Relaxed point defects in ZnSnIn2N4 (Pmn21)

Each is one defect in a periodic cell, named by the atoms that it adds and removes. Nearby atoms may have rearranged, and its site needn't be the most stable one. Unless it was free, the lattice is the bulk crystal's, which may come from another functional.

One N vacancy (In16N31Sn8Zn8, charge +1), loosely relaxed in r2SCAN:
63
Lattice="6.915 5.9987 -5.5981 6.915 -5.9987 -5.5981 -6.915 5.9987 -5.5981" pbc="T T T"
N 6.915 5.053 -14.749
In 5.21 3.99 -13.991
In 8.619 3.99 -13.991
Zn 3.465 7.005 -13.993
N 6.916 0.942 -11.899
N 3.45 0.953 -11.942
N 10.382 0.953 -11.941
N 3.458 6.951 -11.945
N 1.734 4.056 -11.825
N 5.181 4.059 -11.82
N 8.651 4.059 -11.82
N 1.731 10.05 -11.825
In 1.728 1.982 -11.195
In 5.18 1.99 -11.204
In 8.652 1.989 -11.204
Sn 3.463 5.039 -11.193
Zn 6.916 5.01 -11.192
In 1.734 7.987 -11.19
N 3.424 -0.934 -9.118
N 6.916 -0.94 -9.1
N 10.406 -0.933 -9.117
N 3.412 5.06 -9.114
N 6.916 5.053 -9.138
N -1.702 1.987 -9.014
N 1.703 1.986 -9.016
N 5.173 1.952 -9.03
N 8.657 1.951 -9.029
N -1.697 7.901 -9.016
N 1.699 7.901 -9.017
In 5.162 -1.989 -8.428
In 8.669 -1.989 -8.427
Sn 0.001 0.964 -8.385
Zn 3.45 1.005 -8.395
Sn 6.915 1.006 -8.42
In 1.673 4.049 -8.374
In 5.174 4.017 -8.397
In 8.657 4.017 -8.397
In -1.671 4.05 -8.374
Sn 0.001 6.857 -8.377
Zn -3.453 6.996 -8.394
Zn 3.455 6.996 -8.394
N 6.916 -5.055 -6.321
N 0.001 0.937 -6.318
N 3.46 0.952 -6.347
N 6.916 0.952 -6.333
N 5.183 -1.943 -6.228
N -1.72 4.072 -6.209
N 1.723 4.071 -6.209
N 5.188 4.051 -6.227
Zn 6.915 -1.005 -5.962
In 5.189 -4.016 -5.595
Sn 3.455 -0.96 -5.595
In -1.727 1.989 -5.607
In 1.73 1.988 -5.607
In 5.183 1.989 -5.592
Sn -3.468 5.036 -5.598
Zn 0.002 5.025 -5.553
Sn 3.471 5.035 -5.597
Zn 6.917 5.011 -5.608
N 3.504 -0.939 -3.516
N -1.733 1.941 -3.433
N 1.735 1.941 -3.432
Sn 0.001 0.977 -2.796

One N vacancy (In16N31Sn8Zn8, charge -1), loosely relaxed in r2SCAN:
63
Lattice="6.915 5.9987 -5.5981 6.915 -5.9987 -5.5981 -6.915 5.9987 -5.5981" pbc="T T T"
N 6.915 5.044 -14.782
In 5.199 4.018 -14.028
In 8.63 4.017 -14.029
Zn 3.492 7.004 -14
N 3.465 0.932 -11.945
N 10.365 0.932 -11.949
N 6.916 0.961 -11.927
N 3.565 6.981 -11.929
N 1.741 4.084 -11.824
N 5.196 4.051 -11.839
N 8.635 4.052 -11.84
N 1.738 10.05 -11.818
In 1.727 1.988 -11.221
In 5.169 1.964 -11.187
In 8.662 1.964 -11.189
Zn 0 5.019 -11.191
Sn 3.473 5.048 -11.194
In 1.775 7.981 -11.201
Zn 6.916 4.755 -11.105
N 6.916 -0.93 -9.156
N 3.459 -0.932 -9.119
N 10.371 -0.93 -9.118
N -1.73 1.949 -9.075
N 1.722 1.944 -9.071
N 6.915 5.045 -9.136
N 0 5.062 -9.144
N 3.459 5.067 -9.128
N 5.181 1.943 -9.015
N 8.647 1.943 -9.016
N -1.732 7.939 -9.031
N 1.732 7.938 -9.032
In 5.191 -1.974 -8.4
In 8.64 -1.972 -8.398
Zn 3.42 1.004 -8.401
Sn 6.915 0.978 -8.387
In -1.727 4 -8.419
In 1.726 3.998 -8.418
In 5.172 4.014 -8.38
In 8.658 4.014 -8.381
Zn -3.454 6.992 -8.394
Sn 0 6.976 -8.405
Zn 3.454 6.99 -8.398
Sn -0.007 0.963 -8.332
N 6.914 -5.064 -6.346
N 3.352 0.982 -6.33
N 6.915 0.959 -6.311
N 5.175 -1.913 -6.229
N -1.715 4.053 -6.243
N 1.717 4.052 -6.241
N 5.178 4.051 -6.22
In 5.186 -4.009 -5.625
Sn 3.443 -0.95 -5.595
In -1.537 1.974 -5.586
In 1.541 1.974 -5.58
In 5.14 1.982 -5.602
Sn -3.441 5.011 -5.593
Zn 0.001 5.022 -5.615
Sn 3.442 5.013 -5.592
Zn 6.915 5.018 -5.618
N 3.455 -0.93 -3.528
N -1.747 1.951 -3.398
N 1.75 1.953 -3.392
Sn 0.001 0.99 -2.814

One Zn vacancy (In16N32Sn8Zn7, charge -2), relaxed in r2SCAN:
63
Lattice="6.915 5.9987 -5.5981 6.915 -5.9987 -5.5981 -6.915 5.9987 -5.5981" pbc="T T T"
N 6.917 5.055 -14.746
In 5.183 4.019 -13.995
In 8.65 4.018 -13.995
N 3.472 0.925 -11.953
N 10.362 0.924 -11.954
N 6.917 0.965 -11.911
N 1.909 3.95 -11.873
N 3.472 6.943 -11.946
N 5.236 4.078 -11.827
N 8.598 4.078 -11.827
N 1.751 10.059 -11.813
In 1.741 1.983 -11.202
In 5.179 2.005 -11.221
In 8.655 2.005 -11.222
Sn 3.474 5.014 -11.203
Zn 6.917 5.02 -11.182
In 1.727 7.962 -11.196
N 6.916 -0.933 -9.167
N 3.465 -0.936 -9.129
N 10.369 -0.936 -9.129
N 5.174 1.947 -9.058
N 8.659 1.947 -9.058
N 6.917 5.049 -9.125
N 3.48 5.062 -9.124
N -1.729 1.934 -9.024
N 1.733 1.934 -9.023
N 0.002 5.056 -9.047
N -1.732 7.951 -9.017
N 1.736 7.951 -9.017
In 5.205 -1.973 -8.363
In 8.629 -1.972 -8.363
Sn 0.002 0.975 -8.397
Zn 3.464 0.99 -8.401
Sn 6.917 0.989 -8.395
Zn 10.37 0.99 -8.402
In -1.708 4.03 -8.442
In 1.712 4.03 -8.442
In 5.188 3.998 -8.382
In 8.645 3.998 -8.383
Sn 0.002 6.953 -8.401
Zn 3.469 6.989 -8.402
N 6.917 1.135 -6.393
N 6.917 -5.073 -6.319
N 5.01 -2.05 -6.276
N 0.002 0.946 -6.325
N 3.447 0.943 -6.347
N -1.725 4.046 -6.239
N 1.73 4.047 -6.24
N 5.17 4.06 -6.214
In 5.178 -4.016 -5.604
Sn 3.446 -0.986 -5.604
In -1.729 1.992 -5.606
In 1.733 1.993 -5.606
In 5.193 1.963 -5.597
Sn -3.437 5.021 -5.597
Zn 0.002 5.021 -5.623
Sn 3.442 5.02 -5.597
Zn 6.918 4.993 -5.604
N 3.438 -0.937 -3.525
N -1.716 1.945 -3.44
N 1.719 1.945 -3.439
Sn 0.001 0.974 -2.793
Zn 3.45 0.991 -2.804

One Zn vacancy (In16N32Sn8Zn7, charge -1, atomic moments summing to 0.7 μB), relaxed in r2SCAN:
63
Lattice="6.915 5.9987 -5.5981 6.915 -5.9987 -5.5981 -6.915 5.9987 -5.5981" pbc="T T T"
N 6.917 5.061 -14.746
In 5.189 4.015 -14.009
In 8.645 4.015 -14.008
N 3.474 0.933 -11.953
N 10.359 0.932 -11.952
N 6.917 0.961 -11.922
N 1.969 3.918 -11.901
N 3.468 6.953 -11.944
N 5.228 4.073 -11.833
N 8.606 4.073 -11.833
N 1.747 10.062 -11.811
In 1.74 1.951 -11.183
In 5.188 1.997 -11.218
In 8.647 1.997 -11.218
Sn 3.496 5.048 -11.178
Zn 6.917 5.027 -11.18
In 1.715 7.967 -11.196
N 6.916 -0.929 -9.163
N 3.46 -0.931 -9.126
N 10.373 -0.931 -9.125
N 5.175 1.947 -9.058
N 8.659 1.948 -9.058
N 0.002 5.047 -9.081
N 6.917 5.048 -9.131
N 3.478 5.062 -9.112
N -1.729 1.936 -9.016
N 1.732 1.937 -9.016
N -1.731 7.948 -9.018
N 1.735 7.948 -9.018
In 5.203 -1.969 -8.402
In 8.63 -1.969 -8.402
Sn 0.002 0.976 -8.389
Zn 3.467 0.995 -8.4
Sn 6.917 0.997 -8.389
Zn 10.367 0.995 -8.4
In -1.705 4.029 -8.431
In 1.708 4.03 -8.43
In 5.193 3.995 -8.377
In 8.642 3.995 -8.378
Sn 0.002 6.945 -8.413
Zn 3.465 6.993 -8.4
N 6.918 1.093 -6.383
N 6.917 -5.071 -6.32
N 4.951 -2.082 -6.303
N 0.002 0.945 -6.317
N 3.451 0.954 -6.346
N -1.723 4.056 -6.233
N 1.728 4.055 -6.233
N 5.172 4.062 -6.212
In 5.178 -4.048 -5.585
Sn 3.425 -0.952 -5.58
In -1.729 2.002 -5.605
In 1.733 2.001 -5.605
In 5.205 1.967 -5.598
Sn -3.442 5.022 -5.599
Zn 0.002 5.027 -5.625
Sn 3.446 5.022 -5.598
Zn 6.917 4.992 -5.603
N 3.441 -0.936 -3.514
N -1.719 1.946 -3.435
N 1.722 1.947 -3.435
Sn 0.001 0.971 -2.797
Zn 3.454 0.995 -2.803

One Sn vacancy (In16N32Sn7Zn8, charge -4), loosely relaxed in r2SCAN:
63
Lattice="6.915 5.9987 -5.5981 6.915 -5.9987 -5.5981 -6.915 5.9987 -5.5981" pbc="T T T"
N 6.916 4.903 -14.929
In 5.255 4.128 -14.032
In 8.577 4.129 -14.031
N 3.42 6.933 -11.959
N 3.443 0.933 -11.939
N 10.392 0.933 -11.939
N 6.917 0.953 -11.906
N 1.718 4.05 -11.814
N 5.168 4.045 -11.84
N 8.666 4.044 -11.84
N 1.788 10.029 -11.847
In 5.153 1.981 -11.205
In 8.682 1.981 -11.204
Zn 6.917 4.92 -11.151
Zn 0.003 5.017 -11.193
Sn 3.446 5.021 -11.189
In 1.649 1.92 -11.126
In 1.737 8 -11.143
N 6.916 -0.956 -9.127
N 3.487 -0.937 -9.121
N 10.346 -0.938 -9.121
N -1.921 2.031 -9.062
N 1.922 2.03 -9.059
N 6.916 4.9 -9.067
N 0.002 5.099 -9.143
N 3.47 5.11 -9.125
N 5.216 1.914 -9.043
N 8.617 1.914 -9.042
N -1.74 7.955 -8.981
N 1.744 7.955 -8.981
In 5.181 -2.008 -8.375
In 8.652 -2.009 -8.375
Zn 3.446 1.008 -8.427
Sn 6.916 0.966 -8.386
Zn 10.388 1.007 -8.427
In -1.712 3.979 -8.448
In 1.716 3.98 -8.449
In 5.143 3.975 -8.398
In 8.689 3.975 -8.399
Zn -3.467 7.015 -8.38
Sn 0.002 7.005 -8.383
Zn 3.47 7.014 -8.38
N 3.501 0.934 -6.361
N 6.917 0.965 -6.307
N -1.708 4.077 -6.255
N 1.714 4.078 -6.255
N 5.202 -1.948 -6.215
N 5.133 4.031 -6.249
In -1.736 1.984 -5.692
In 1.741 1.984 -5.695
Zn 6.917 5.06 -5.673
Sn 3.473 -0.979 -5.59
Sn -3.435 5.023 -5.59
Zn 0.003 5.007 -5.591
Sn 3.44 5.023 -5.59
In 5.271 -4.079 -5.529
N 0.002 0.888 -5.491
In 5.183 2.002 -5.544
N 3.448 -0.889 -3.526
N -1.817 1.993 -3.455
N 1.82 1.993 -3.457
Sn 0.002 0.968 -3.145
N 0.003 0.938 -0.94

One Sn vacancy (In16N32Sn7Zn8, charge -3, atomic moments summing to 0.7 μB), loosely relaxed in r2SCAN:
63
Lattice="6.915 5.9987 -5.5981 6.915 -5.9987 -5.5981 -6.915 5.9987 -5.5981" pbc="T T T"
N 6.915 4.877 -14.933
In 5.194 4.109 -14.003
In 8.639 4.111 -14.003
N 3.429 6.929 -11.959
N 3.455 0.938 -11.947
N 10.38 0.939 -11.946
N 6.918 0.955 -11.901
N 5.172 4.05 -11.833
N 8.663 4.049 -11.834
N 1.72 4.055 -11.818
N 1.773 10.038 -11.819
In 1.662 1.933 -11.159
In 5.157 1.984 -11.19
In 8.678 1.984 -11.189
Zn 0.004 5.015 -11.197
Sn 3.443 5.02 -11.18
In 1.741 7.987 -11.164
Zn 6.918 4.926 -11.142
N 3.492 -0.931 -9.127
N 6.917 -0.947 -9.136
N 10.341 -0.932 -9.127
N -1.909 1.998 -9.084
N 1.903 1.993 -9.082
N 6.917 4.903 -9.058
N 0.003 5.089 -9.147
N 3.45 5.102 -9.114
N 5.211 1.926 -9.029
N 8.623 1.925 -9.029
N -1.715 7.977 -8.995
N 1.718 7.978 -8.994
In 1.705 3.95 -8.451
In 5.19 -2.001 -8.378
In 8.643 -2.003 -8.379
Zn 3.448 1.007 -8.427
Sn 6.917 0.973 -8.389
Zn 10.383 1.005 -8.426
In -1.7 3.953 -8.45
In 5.145 3.987 -8.385
In 8.688 3.987 -8.385
Zn -3.455 7.021 -8.386
Sn 0.002 6.985 -8.374
Zn 3.458 7.021 -8.385
N 3.492 0.929 -6.362
N 6.918 0.96 -6.309
N -1.71 4.071 -6.261
N 1.716 4.072 -6.262
N 5.201 -1.943 -6.219
N 5.148 4.04 -6.221
In -1.738 1.986 -5.678
In 1.744 1.986 -5.681
Zn 6.917 5.085 -5.702
In 5.259 -4.066 -5.562
Sn 3.477 -0.979 -5.582
In 5.178 1.988 -5.567
Sn -3.425 5.032 -5.597
Zn 0.004 5.004 -5.597
Sn 3.431 5.032 -5.597
N 0.003 0.891 -5.487
N 3.469 -0.899 -3.516
N -1.822 1.994 -3.444
N 1.824 1.992 -3.447
Sn 0.001 0.969 -3.149
N 0.002 0.948 -0.941

One In vacancy (In15N32Sn8Zn8, charge -3), relaxed in r2SCAN:
63
Lattice="6.915 5.9987 -5.5981 6.915 -5.9987 -5.5981 -6.915 5.9987 -5.5981" pbc="T T T"
N 6.912 5.038 -14.757
In 5.185 4.022 -13.992
In 8.646 4.018 -14.016
Zn 3.479 6.979 -13.997
N 6.904 0.977 -11.9
N 10.379 0.975 -11.927
N 3.483 6.968 -11.948
N 5.176 4.048 -11.824
N 8.645 4.054 -11.842
N 1.694 4.188 -11.843
N 1.731 10.018 -11.813
In 5.071 1.97 -11.215
In 8.647 1.991 -11.198
Sn 3.418 5.014 -11.231
Zn 6.896 4.998 -11.19
In 1.747 7.96 -11.197
N 6.927 5.038 -9.153
N -0.03 5.08 -9.153
N 3.465 -0.95 -9.138
N 6.931 -0.953 -9.147
N 10.366 -0.947 -9.122
N -1.719 1.944 -9.052
N 3.471 5.082 -9.145
N 5.203 1.945 -9.033
N 8.653 1.934 -9.026
N 1.728 7.932 -9.017
N -1.719 7.957 -9.03
N 1.773 1.944 -8.529
In 1.722 4.015 -8.489
In 5.199 -1.992 -8.42
Sn 0.022 0.975 -8.425
Zn 3.484 0.976 -8.399
Sn 6.922 0.961 -8.401
In -1.722 4.001 -8.373
In 5.187 4.024 -8.406
In 8.633 4.001 -8.381
Sn -0.015 6.98 -8.369
Zn 3.487 6.987 -8.382
In 8.649 -2.061 -8.337
N 6.872 -5.154 -6.356
N -3.414 6.898 -6.442
N -0.058 0.88 -6.329
N 3.509 0.898 -6.317
N 6.905 0.982 -6.332
N 1.716 4.132 -6.263
N 5.187 -1.946 -6.245
N -1.729 4.037 -6.208
N 5.146 4.036 -6.234
In 1.718 1.997 -5.81
In 5.29 -4.026 -5.638
Sn 3.468 -1.001 -5.586
Zn 6.926 -0.989 -5.624
In -1.715 1.976 -5.579
In 5.177 1.989 -5.589
Zn -0.007 5.024 -5.602
Sn 3.44 5.045 -5.596
Zn 6.919 5.027 -5.626
Sn -3.483 5.086 -5.627
N 1.73 1.935 -3.573
N 3.455 -0.982 -3.524
N -1.707 1.939 -3.42
Sn 0.058 0.975 -2.76
Zn 3.417 0.992 -2.809

One In vacancy (In15N32Sn8Zn8, charge -2, atomic moments summing to 0.7 μB), loosely relaxed in r2SCAN:
63
Lattice="6.915 5.9987 -5.5981 6.915 -5.9987 -5.5981 -6.915 5.9987 -5.5981" pbc="T T T"
N 6.913 5.04 -14.753
In 5.182 4.026 -13.989
In 8.643 4.018 -14.003
Zn 3.476 6.982 -13.996
N 6.885 0.975 -11.9
N 10.402 0.977 -11.93
N 3.48 6.969 -11.947
N 5.17 4.052 -11.822
N 8.646 4.055 -11.831
N 1.694 4.159 -11.84
N 1.725 10.012 -11.816
In 5.079 1.993 -11.201
In 8.649 1.99 -11.201
Sn 3.408 5.015 -11.231
Zn 6.895 4.997 -11.19
In 1.743 7.951 -11.192
N -0.028 5.08 -9.154
N 3.462 -0.95 -9.135
N 6.929 -0.951 -9.147
N 10.369 -0.941 -9.122
N 6.923 5.034 -9.148
N 3.468 5.084 -9.146
N -1.715 1.943 -9.047
N 5.198 1.942 -9.033
N 8.651 1.931 -9.033
N 1.728 7.935 -9.01
N -1.726 7.957 -9.021
N 1.77 1.941 -8.528
In 1.722 4.015 -8.492
In 5.203 -1.983 -8.41
Sn 0.018 0.972 -8.408
Zn 3.483 0.975 -8.394
Sn 6.922 0.962 -8.398
In -1.718 4.002 -8.38
In 5.177 4.021 -8.409
In 8.634 3.992 -8.388
Sn -0.014 6.979 -8.375
Zn 3.483 6.987 -8.387
In 8.65 -2.04 -8.339
N -3.398 6.868 -6.471
N -0.06 0.886 -6.313
N 3.515 0.903 -6.313
N 6.903 0.979 -6.33
N 1.718 4.14 -6.265
N 5.193 -1.941 -6.238
N -1.729 4.051 -6.21
N 5.156 4.052 -6.233
In 1.724 2.004 -5.827
In 5.285 -4.001 -5.619
Sn 3.47 -0.994 -5.581
Zn 6.935 -0.985 -5.622
In -1.724 1.979 -5.578
In 5.183 1.993 -5.587
Sn -3.489 5.039 -5.61
Zn -0.001 5.027 -5.597
Sn 3.441 5.046 -5.592
Zn 6.923 4.991 -5.611
N 1.74 1.948 -3.577
N 3.454 -0.976 -3.516
N -1.706 1.943 -3.41
Sn 0.067 0.979 -2.824
Zn 3.414 0.999 -2.849
N -0.063 0.809 -0.789

One interstitial N atom (In16N33Sn8Zn8, charge +1, atomic moments summing to 1.5 μB), loosely relaxed in r2SCAN:
65
Lattice="6.915 5.9987 -5.5981 6.915 -5.9987 -5.5981 -6.915 5.9987 -5.5981" pbc="T T T"
N 6.91 5.051 -14.726
In 5.18 4.008 -14.001
In 8.63 4.004 -13.978
N 2.151 4.187 -12.135
N 3.436 0.925 -11.911
N 6.893 0.964 -11.872
N 10.356 0.966 -11.941
N 3.506 7.022 -11.933
N 5.278 4.041 -11.826
N 8.617 4.033 -11.812
N 1.726 10.032 -11.782
N 1.148 3.761 -11.414
In 5.154 1.985 -11.158
In 8.633 1.981 -11.158
Zn 6.962 4.995 -11.159
In 1.724 7.958 -11.163
Zn -0.029 10.937 -11.171
Sn 3.734 5.171 -11.13
In 1.66 1.646 -11.034
N 10.412 -0.901 -9.173
N 3.448 -0.954 -9.099
N 6.878 -0.947 -9.138
N 6.9 5.041 -9.121
N -0.05 5.085 -9.063
N 3.46 5.054 -9.103
N -1.733 1.948 -9.008
N 5.17 1.921 -8.993
N 8.628 1.932 -8.985
N -1.757 7.937 -8.987
N 1.71 7.933 -9.001
N 1.713 1.894 -8.913
In 8.659 -1.987 -8.691
Sn 6.904 0.959 -8.365
Zn 10.366 0.999 -8.392
In -1.766 4.006 -8.37
In 1.693 4.007 -8.429
In 5.194 3.98 -8.367
In 8.616 3.999 -8.35
Zn -3.483 6.983 -8.368
Zn 3.44 7.006 -8.373
In 5.172 -1.988 -8.348
Sn -0.051 0.945 -8.327
Zn 3.469 0.953 -8.345
Sn -0.02 6.999 -8.334
N 6.837 -5.151 -6.317
N -0.023 0.926 -6.267
N 3.455 0.919 -6.311
N 6.9 0.926 -6.29
N 5.083 -1.955 -6.19
N 5.181 4.014 -6.215
N -1.714 4.084 -6.214
N 1.729 4.063 -6.223
In 5.169 -4.017 -5.576
In 1.732 1.974 -5.638
In 5.158 1.971 -5.559
In -1.691 2.061 -5.55
Sn -3.447 4.988 -5.566
Zn -0.009 5.043 -5.607
Sn 3.481 5.043 -5.644
Sn 3.382 -0.984 -5.546
Zn 6.607 -0.88 -5.457
N 3.42 -0.944 -3.478
N -1.737 1.947 -3.392
N 1.714 1.916 -3.445
Sn -0.013 0.961 -2.786

One interstitial N atom (In16N33Sn8Zn8, charge +3), loosely relaxed in r2SCAN:
65
Lattice="6.915 5.9987 -5.5981 6.915 -5.9987 -5.5981 -6.915 5.9987 -5.5981" pbc="T T T"
N 6.904 5.072 -14.784
In 5.126 4.115 -14.163
In 8.497 3.904 -13.942
N 10.419 0.941 -11.999
N 5.195 4.28 -11.997
N 3.426 6.98 -11.964
N 1.744 4.041 -11.858
N 8.588 4.025 -11.783
N 1.725 10.132 -11.845
In 5.534 2.268 -11.728
In 8.716 1.949 -11.207
Sn 3.438 5.065 -11.228
Zn 6.922 5.083 -11.191
In 1.721 8.028 -11.244
In 1.635 2.068 -11.07
N 3.854 1.174 -10.863
N 4.281 1.374 -9.625
N 5.411 2.094 -9.478
N 6.848 -0.944 -9.159
N 10.285 -0.901 -9.187
N -0.03 4.975 -9.205
N 3.424 5.029 -9.156
N 6.91 5.065 -9.154
N 1.733 7.904 -9.1
N 3.347 -1.131 -8.983
N -1.81 1.949 -9.028
N 8.636 1.969 -9.04
N -1.713 7.95 -8.967
N 1.583 1.923 -8.944
Sn 0.062 6.88 -8.519
In 8.611 -1.983 -8.427
Sn 7.005 0.933 -8.398
Sn -0.132 0.957 -8.355
Zn 10.345 0.995 -8.403
In -1.761 4.005 -8.389
In 1.696 3.996 -8.389
In 8.633 4.036 -8.415
In 5.176 4.138 -8.391
Zn 3.46 6.989 -8.438
In 5.169 -2.034 -8.348
Zn 3.042 0.73 -8.2
N 0.123 6.88 -6.448
N 6.974 -5.051 -6.326
N 3.416 0.919 -6.268
N 6.897 0.948 -6.347
N -0.042 0.98 -6.297
N 5.185 -1.966 -6.204
N 5.169 4.044 -6.242
N -1.777 4.116 -6.209
N 1.686 4.071 -6.237
In 5.198 -4.034 -5.593
Sn 3.438 -1.04 -5.605
Zn 6.899 -1.017 -5.634
In -1.77 2.003 -5.584
In 1.674 2.024 -5.621
In 5.168 1.984 -5.628
Zn -0.033 5.024 -5.611
Sn 3.413 5.036 -5.648
Zn 6.909 5.034 -5.615
Sn -3.487 4.924 -5.416
N 3.446 -0.935 -3.527
N -1.718 1.928 -3.429
N 1.73 1.952 -3.429
Zn 3.453 1.015 -3.224
Sn 0.007 0.983 -2.799

One interstitial N atom (In16N33Sn8Zn8, charge -1), loosely relaxed in r2SCAN:
65
Lattice="6.915 5.9987 -5.5981 6.915 -5.9987 -5.5981 -6.915 5.9987 -5.5981" pbc="T T T"
N 6.851 4.998 -14.79
In 5.139 3.985 -13.988
In 8.625 4.083 -13.998
N 3.421 0.977 -11.973
N 10.353 0.969 -11.982
N 3.438 6.979 -11.962
N 6.883 0.991 -11.928
N 1.724 4.072 -11.931
N 5.161 4.062 -11.83
N 8.653 4.083 -11.829
N 1.713 10.072 -11.837
In 1.658 2.001 -11.288
In 5.147 2.002 -11.191
In 8.632 2.007 -11.223
Zn 0.025 5.011 -11.208
Sn 3.425 5.048 -11.249
Zn 6.897 5.014 -11.217
In 1.74 8.017 -11.174
N 1.094 2.142 -9.269
N 3.457 -0.934 -9.161
N 6.888 5.032 -9.179
N 0.005 5.126 -9.154
N 3.483 5.172 -9.189
N 6.887 -0.921 -9.131
N 10.363 -0.922 -9.108
N -1.931 1.949 -9.089
N 8.626 1.966 -9.06
N 5.272 1.954 -9.04
N -1.766 7.947 -9.021
N 1.712 8.002 -9.008
In 8.619 -2.035 -8.524
In 5.181 -1.967 -8.392
Sn -0.265 0.907 -8.447
Sn 6.951 0.983 -8.379
Zn 10.272 1.002 -8.401
In -1.676 3.993 -8.43
In 5.13 4.013 -8.432
In 8.618 4.018 -8.41
Sn -0.026 7.027 -8.393
Zn 3.464 7.056 -8.428
Zn 3.671 0.909 -8.334
N 2.236 2.172 -8.281
In 1.766 4.225 -8.317
N 6.876 -5.08 -6.445
N -0.08 0.911 -6.387
N 3.598 0.866 -6.273
N 6.949 0.959 -6.308
N -1.732 4.086 -6.253
N 5.151 4.064 -6.256
N 5.209 -1.954 -6.222
N 1.682 4.198 -6.124
In 1.771 1.998 -5.975
In 5.182 -4.021 -5.654
Zn 6.889 5.024 -5.653
In -1.745 2.018 -5.621
In 5.218 2.008 -5.584
Sn -3.471 5.051 -5.637
Zn -0.046 5.076 -5.574
Sn 3.457 5.071 -5.576
Sn 3.486 -1.001 -5.542
N 1.717 1.921 -3.631
N 3.464 -0.964 -3.478
N -1.733 1.987 -3.465
Sn 0.005 0.979 -2.917
Zn 3.405 0.996 -2.866

One interstitial N atom (In16N33Sn8Zn8, charge -3), relaxed in r2SCAN:
65
Lattice="6.915 5.9987 -5.5981 6.915 -5.9987 -5.5981 -6.915 5.9987 -5.5981" pbc="T T T"
N 6.85 5.025 -14.795
In 5.163 3.942 -14.043
In 8.61 4.108 -14.003
Zn 3.459 6.934 -13.972
N 6.866 0.964 -11.91
N 10.375 1.03 -11.861
N 1.639 4.09 -11.943
N 5.28 4.091 -11.941
N 3.46 6.856 -11.929
N 8.653 4.079 -11.83
N 1.723 10.001 -11.814
In 8.6 2.01 -11.183
Zn 0.016 4.994 -11.187
Zn 6.904 4.993 -11.186
In 1.835 2.03 -11.093
In 5.084 2.03 -11.093
Sn 3.459 4.877 -11.092
In 1.789 7.935 -11.131
N 3.46 3.064 -10.036
N 6.984 -0.973 -9.198
N 10.374 -0.966 -9.182
N 3.46 -0.912 -9.152
N 0.036 5.031 -9.127
N 6.883 5.03 -9.126
N -1.734 7.883 -9.107
N -1.795 1.936 -9.019
N 8.713 1.936 -9.018
N 3.461 5.456 -9.01
N 1.679 8.044 -8.971
N 1.525 1.815 -8.875
N 5.394 1.814 -8.874
Zn 3.459 1.09 -8.486
In 1.879 3.974 -8.531
In 5.04 3.973 -8.529
In 8.669 -2.057 -8.446
In 5.225 -1.89 -8.405
In -1.693 3.993 -8.388
In 8.613 3.993 -8.387
Sn -0.004 6.963 -8.388
Sn -0.15 0.894 -8.322
Sn 7.069 0.894 -8.323
Zn 3.459 7.223 -8.293
N 3.46 0.946 -6.379
N -3.455 6.852 -6.443
N 6.968 -5.036 -6.312
N 1.749 4.069 -6.303
N 5.171 4.068 -6.301
N 5.182 -1.919 -6.231
N -0.054 0.923 -6.247
N 6.973 0.923 -6.247
N -1.718 4.003 -6.216
In 1.712 1.996 -5.694
In 5.207 1.995 -5.694
Sn 3.46 5.055 -5.661
In 5.235 -3.989 -5.585
Sn 3.46 -0.958 -5.598
Sn -3.455 5 -5.632
Zn 0.018 5.017 -5.642
Zn 6.902 5.016 -5.641
In -1.784 1.937 -5.533
N 3.46 -1.001 -3.533
N 1.737 1.884 -3.51
N -1.676 2.045 -3.373
Zn 3.459 0.943 -2.849
Sn 0.008 0.964 -2.79

One interstitial N atom (In16N33Sn8Zn8, charge +2, atomic moments summing to 0.7 μB), loosely relaxed in r2SCAN:
65
Lattice="6.915 5.9987 -5.5981 6.915 -5.9987 -5.5981 -6.915 5.9987 -5.5981" pbc="T T T"
N 6.908 5.05 -14.732
In 5.179 4.005 -14.008
In 8.63 4.004 -13.982
N 2.05 4.216 -12.098
N 3.454 0.91 -11.915
N 6.901 0.956 -11.88
N 10.366 0.978 -11.938
N 3.487 7.006 -11.933
N 5.258 4.026 -11.829
N 8.621 4.029 -11.816
N 1.73 10.041 -11.786
N 1.181 3.803 -11.375
In 5.168 1.972 -11.155
In 8.634 1.982 -11.156
Zn 6.976 4.982 -11.159
In 1.716 7.974 -11.159
Sn 3.794 5.201 -11.082
In 1.683 1.525 -10.996
N 10.398 -0.914 -9.165
N 3.449 -0.953 -9.102
N 6.869 -0.942 -9.139
N 6.901 5.037 -9.122
N -0.042 5.08 -9.09
N 3.466 5.051 -9.082
N -1.743 1.94 -9.001
N 5.17 1.917 -8.994
N 8.629 1.934 -8.985
N -1.753 7.934 -8.989
N 1.715 7.933 -9
N 1.707 1.9 -8.927
In 8.637 -2.002 -8.785
In 5.168 -1.992 -8.352
Sn 6.907 0.964 -8.367
Zn 10.353 0.993 -8.4
In -1.766 3.996 -8.379
In 1.697 4.009 -8.41
In 5.207 3.967 -8.36
In 8.625 3.999 -8.354
Zn -3.474 6.973 -8.374
Zn 3.443 7.019 -8.363
Sn -0.064 0.939 -8.326
Zn 3.479 0.949 -8.341
Sn -0.014 7 -8.34
N 6.853 -5.116 -6.319
N -0.025 0.913 -6.271
N 3.457 0.923 -6.317
N 6.89 0.941 -6.289
N 5.1 -1.942 -6.188
N 5.186 4.033 -6.214
N -1.702 4.068 -6.225
N 1.735 4.06 -6.209
In 5.169 -4.006 -5.565
In 1.729 1.959 -5.646
In 5.146 1.996 -5.558
In -1.687 2.056 -5.557
Zn 6.884 4.94 -5.575
Sn -3.427 4.968 -5.568
Zn -0.01 5.046 -5.622
Sn 3.486 5.061 -5.643
Sn 3.374 -0.978 -5.549
Zn 6.506 -0.792 -5.434
N 3.428 -0.946 -3.486
N -1.735 1.946 -3.397
N 1.721 1.905 -3.442
Sn -0.014 0.956 -2.796
